Relaxed structures from a DFT study of HfF4 adsorbed on bare monoclinic WO3(001)

They can include metastable forms and reference structures, such as a clean host or a free molecule. Learned potentials proposed many of the starting structures, and made any amorphous part.

A slab (F4HfO96W32), relaxed in r2SCAN+rVV10 with the first 64 atoms held:
133
Lattice="10.4162 0 0 -0.0416 10.4161 0 0 0 37" pbc="T T F"
O 4.424 1.112 5
O 9.318 1.441 5.007
O 9.612 6.32 5
O 4.089 6.649 5.007
W 4.149 1.048 6.661
W 9.277 1.123 6.662
O 8.126 4.812 6.746
O 2.88 4.854 6.699
W 4.048 6.331 6.662
W 9.336 6.256 6.661
O 2.897 10.02 6.746
O 8.067 10.062 6.699
O 2.665 2.281 6.782
O 5.561 5.127 6.781
O 7.852 7.489 6.782
O 0.332 10.335 6.781
O 7.856 2.3 7.171
O 0.109 2.528 7.24
O 5.28 2.561 7.194
O 0.368 5.108 7.168
O 2.628 7.508 7.171
O 5.297 7.737 7.24
O 0.051 7.769 7.194
O 5.555 10.316 7.168
W 1.564 3.659 7.407
W 6.673 3.763 7.408
W 6.751 8.867 7.407
W 1.444 8.971 7.408
O 9.296 0.739 8.964
O 3.805 1.02 8.976
O 4.067 5.947 8.964
O 8.992 6.228 8.976
O 1.916 3.687 9.095
O 6.723 4.072 9.104
O 7.103 8.895 9.095
O 1.494 9.28 9.104
W 4.215 0.994 10.665
W 9.344 1.102 10.664
O 0.459 2.131 10.727
O 5.624 2.179 10.667
O 8.207 2.538 10.728
O 0.05 4.708 10.725
W 9.402 6.202 10.665
W 4.115 6.31 10.664
O 5.646 7.339 10.727
O 0.395 7.387 10.667
O 2.978 7.746 10.728
O 5.237 9.916 10.725
O 3.039 2.491 11.233
O 5.211 4.751 11.222
O 2.626 5.152 11.223
O 8.226 7.699 11.233
O -0.018 9.959 11.222
O 7.813 10.36 11.223
W 1.601 3.622 11.293
W 6.707 3.693 11.293
O 7.883 5.107 11.284
W 6.788 8.83 11.293
W 1.478 8.902 11.293
O 2.654 10.315 11.284
O 4.554 1.029 12.857
O 9.432 1.367 12.868
O 9.741 6.237 12.857
O 4.203 6.575 12.868
O 6.733 3.244 12.98
O 1.19 3.593 12.987
O 1.504 8.444 12.97
O 6.38 8.802 12.983
W 4.135 0.964 14.542
O 3.068 4.716 14.504
W 4.235 6.129 14.547
O 8.242 9.931 14.538
W 9.476 0.903 14.561
O 2.718 2.111 14.551
O 8.312 4.665 14.594
O 5.737 5.082 14.594
W 9.323 6.192 14.559
O 7.906 7.343 14.592
O 3.094 9.852 14.578
O 0.517 10.277 14.586
O 7.967 2.1 15.126
O 5.288 2.484 15.124
W 6.806 3.501 15.137
W 1.55 3.618 15.122
O 0.486 5.106 15.13
O 2.731 7.279 15.108
O 0.061 7.688 15.132
O 5.668 10.335 15.121
O 0.154 2.433 15.181
O 5.318 7.654 15.168
W 1.585 8.704 15.168
W 6.722 8.834 15.173
O 9.471 0.514 16.712
O 3.774 0.89 16.722
O 4.214 5.793 16.732
O 8.985 6.148 16.739
O 2.118 3.572 16.782
O 6.817 3.954 16.843
O 7.135 8.805 16.858
O 1.66 9.107 16.855
O 7.903 2.068 18.22
O 0.263 2.382 18.207
O 0.55 5.058 18.227
W 4.039 0.911 18.426
W 9.431 1.035 18.389
W 4.201 6.174 18.42
W 9.303 6.2 18.457
O 0.108 7.606 18.54
O 2.757 7.274 18.641
O 5.365 7.567 18.617
O 5.292 2.377 18.657
O 5.57 10.259 18.667
W 6.733 3.491 18.914
W 1.562 3.701 18.877
O 2.76 2.079 19.023
O 8.442 4.545 18.953
O 5.674 5.011 19.044
O 7.937 7.274 19.003
O 3.112 4.732 19.128
O 3.067 9.881 19.085
O 8.245 10.005 19.082
O 0.388 10.254 19.053
W 1.484 8.768 19.155
W 6.786 8.885 19.16
F 9.345 1.903 20.322
O 0.848 3.691 20.465
F 9.864 5.824 20.459
O 7.12 3.148 20.588
O 1.455 8.431 20.804
O 6.497 8.821 20.817
Hf 9.118 3.924 21.125
F 7.966 5.127 22.029
F 9.751 3.209 22.741

A slab (F4HfO96W32), relaxed in r2SCAN+rVV10 with the first 64 atoms held:
133
Lattice="10.4162 0 0 -0.0416 10.4161 0 0 0 37" pbc="T T F"
O 4.424 1.112 5
O 9.318 1.441 5.007
O 9.612 6.32 5
O 4.089 6.649 5.007
W 4.149 1.048 6.661
W 9.277 1.123 6.662
O 8.126 4.812 6.746
O 2.88 4.854 6.699
W 4.048 6.331 6.662
W 9.336 6.256 6.661
O 2.897 10.02 6.746
O 8.067 10.062 6.699
O 2.665 2.281 6.782
O 5.561 5.127 6.781
O 7.852 7.489 6.782
O 0.332 10.335 6.781
O 7.856 2.3 7.171
O 0.109 2.528 7.24
O 5.28 2.561 7.194
O 0.368 5.108 7.168
O 2.628 7.508 7.171
O 5.297 7.737 7.24
O 0.051 7.769 7.194
O 5.555 10.316 7.168
W 1.564 3.659 7.407
W 6.673 3.763 7.408
W 6.751 8.867 7.407
W 1.444 8.971 7.408
O 9.296 0.739 8.964
O 3.805 1.02 8.976
O 4.067 5.947 8.964
O 8.992 6.228 8.976
O 1.916 3.687 9.095
O 6.723 4.072 9.104
O 7.103 8.895 9.095
O 1.494 9.28 9.104
W 4.215 0.994 10.665
W 9.344 1.102 10.664
O 0.459 2.131 10.727
O 5.624 2.179 10.667
O 8.207 2.538 10.728
O 0.05 4.708 10.725
W 9.402 6.202 10.665
W 4.115 6.31 10.664
O 5.646 7.339 10.727
O 0.395 7.387 10.667
O 2.978 7.746 10.728
O 5.237 9.916 10.725
O 3.039 2.491 11.233
O 5.211 4.751 11.222
O 2.626 5.152 11.223
O 8.226 7.699 11.233
O -0.018 9.959 11.222
O 7.813 10.36 11.223
W 1.601 3.622 11.293
W 6.707 3.693 11.293
O 7.883 5.107 11.284
W 6.788 8.83 11.293
W 1.478 8.902 11.293
O 2.654 10.315 11.284
O 4.554 1.029 12.857
O 9.432 1.367 12.868
O 9.741 6.237 12.857
O 4.203 6.575 12.868
O 6.749 3.231 12.974
O 1.187 3.589 12.981
O 1.515 8.447 12.971
O 6.377 8.796 12.99
O 3.06 4.7 14.522
O 5.744 5.076 14.541
W 4.235 6.099 14.539
W 9.337 6.198 14.546
O 8.243 9.923 14.528
W 9.478 0.901 14.558
W 4.13 0.991 14.563
O 2.709 2.128 14.581
O 8.339 4.661 14.571
O 7.902 7.326 14.565
O 3.097 9.866 14.595
O 0.521 10.283 14.596
O 7.97 2.087 15.144
O 5.306 2.491 15.112
W 6.832 3.507 15.117
O 0.49 5.129 15.108
O 2.742 7.27 15.117
O 0.066 7.704 15.111
W 6.718 8.819 15.128
O 5.672 10.31 15.131
O 0.129 2.435 15.182
W 1.525 3.621 15.169
O 5.327 7.629 15.183
W 1.607 8.702 15.169
O 9.494 0.483 16.73
O 3.8 0.97 16.723
O 4.227 5.653 16.708
O 9.043 6.151 16.73
O 6.871 4.043 16.789
O 7.228 8.738 16.815
O 1.952 3.613 16.85
O 1.674 9.077 16.863
O 5.723 2.143 18.168
O 8.409 2.462 18.2
O 5.315 9.789 18.21
W 4.265 1.059 18.416
W 4.235 5.896 18.418
W 9.391 6.243 18.422
W 9.538 0.767 18.456
O 0.523 2.013 18.568
O 0.477 7.26 18.559
O 3.172 7.487 18.639
O 0.125 4.705 18.722
O 5.694 7.155 18.677
W 7.055 3.457 18.853
W 6.639 8.721 18.86
O 7.835 10.355 18.934
O 3.131 2.372 19.001
O 5.39 4.616 19.012
O 8.302 7.624 18.986
O 0.156 9.823 18.987
O 2.777 4.987 19.076
O 8.04 5.015 19.125
W 1.801 8.691 19.133
O 2.886 10.167 19.094
W 1.514 3.516 19.155
F 5.184 0.856 20.278
F 9.158 1.346 20.445
O 7.023 2.726 20.437
O 6.409 9.063 20.567
O 1.303 3.413 20.82
O 1.708 8.371 20.785
Hf 7.243 0.607 21.108
F 8.403 9.905 22.049
F 6.463 1.224 22.701

A slab (F4HfO96W32), relaxed in r2SCAN+rVV10 with the first 64 atoms held:
133
Lattice="10.4162 0 0 -0.0416 10.4161 0 0 0 37" pbc="T T F"
O 4.424 1.112 5
O 9.318 1.441 5.007
O 9.612 6.32 5
O 4.089 6.649 5.007
W 4.149 1.048 6.661
W 9.277 1.123 6.662
O 8.126 4.812 6.746
O 2.88 4.854 6.699
W 4.048 6.331 6.662
W 9.336 6.256 6.661
O 2.897 10.02 6.746
O 8.067 10.062 6.699
O 2.665 2.281 6.782
O 5.561 5.127 6.781
O 7.852 7.489 6.782
O 0.332 10.335 6.781
O 7.856 2.3 7.171
O 0.109 2.528 7.24
O 5.28 2.561 7.194
O 0.368 5.108 7.168
O 2.628 7.508 7.171
O 5.297 7.737 7.24
O 0.051 7.769 7.194
O 5.555 10.316 7.168
W 1.564 3.659 7.407
W 6.673 3.763 7.408
W 6.751 8.867 7.407
W 1.444 8.971 7.408
O 9.296 0.739 8.964
O 3.805 1.02 8.976
O 4.067 5.947 8.964
O 8.992 6.228 8.976
O 1.916 3.687 9.095
O 6.723 4.072 9.104
O 7.103 8.895 9.095
O 1.494 9.28 9.104
W 4.215 0.994 10.665
W 9.344 1.102 10.664
O 0.459 2.131 10.727
O 5.624 2.179 10.667
O 8.207 2.538 10.728
O 0.05 4.708 10.725
W 9.402 6.202 10.665
W 4.115 6.31 10.664
O 5.646 7.339 10.727
O 0.395 7.387 10.667
O 2.978 7.746 10.728
O 5.237 9.916 10.725
O 3.039 2.491 11.233
O 5.211 4.751 11.222
O 2.626 5.152 11.223
O 8.226 7.699 11.233
O -0.018 9.959 11.222
O 7.813 10.36 11.223
W 1.601 3.622 11.293
W 6.707 3.693 11.293
O 7.883 5.107 11.284
W 6.788 8.83 11.293
W 1.478 8.902 11.293
O 2.654 10.315 11.284
O 4.554 1.029 12.857
O 9.432 1.367 12.868
O 9.741 6.237 12.857
O 4.203 6.575 12.868
O 6.749 3.235 12.971
O 1.214 3.619 12.993
O 1.522 8.456 12.98
O 6.402 8.817 12.986
W 9.482 0.922 14.547
W 4.152 1.005 14.547
O 5.774 5.091 14.548
O 2.707 2.124 14.554
O 3.087 4.728 14.641
O 8.343 4.659 14.602
W 4.284 6.133 14.562
W 9.327 6.205 14.565
O 7.911 7.343 14.612
O 3.111 9.882 14.595
O 8.268 9.919 14.583
O 0.523 10.303 14.574
O 7.95 2.068 15.132
O 0.095 2.474 15.094
O 5.279 2.521 15.11
W 1.533 3.618 15.136
O 2.749 7.308 15.148
O 0.085 7.71 15.112
O 5.324 7.69 15.12
W 1.612 8.719 15.139
O 5.688 10.366 15.113
W 6.834 3.507 15.162
O 0.502 5.124 15.157
W 6.731 8.865 15.186
O 9.536 0.603 16.737
O 3.853 0.939 16.739
O 4.457 5.866 16.716
O 9.01 6.175 16.743
O 1.905 3.36 16.828
O 6.869 3.936 16.845
O 1.638 9.212 16.83
O 7.095 8.83 16.884
O 0.52 7.314 18.247
O 0.137 4.591 18.338
O 3.135 7.644 18.282
W 9.428 0.914 18.436
W 4.23 1.044 18.424
W 4.224 6.16 18.422
W 9.435 6.263 18.437
O 5.689 2.128 18.486
O 8.345 2.375 18.518
O 2.753 4.983 18.559
O 5.7 7.3 18.789
O 5.369 9.989 18.804
O 0.491 2.004 18.934
W 1.536 3.599 18.947
W 1.664 8.79 18.925
O 8.345 7.626 19.003
O 0.169 9.868 19.032
O 3.111 2.358 19.062
W 6.871 3.629 19.119
O 5.37 4.727 19.067
O 8.098 5.004 19.101
O 2.846 10.186 19.109
O 8.039 10.261 19.093
W 6.768 8.786 19.232
F 10.247 6.107 20.397
F 3.599 6.317 20.487
O 1.718 8.068 20.528
O 1.451 4.104 20.637
O 6.897 3.163 20.741
O 6.637 8.75 20.908
Hf 1.71 6.099 21.433
F 2.761 5.263 22.759
F 0.7 6.899 22.804
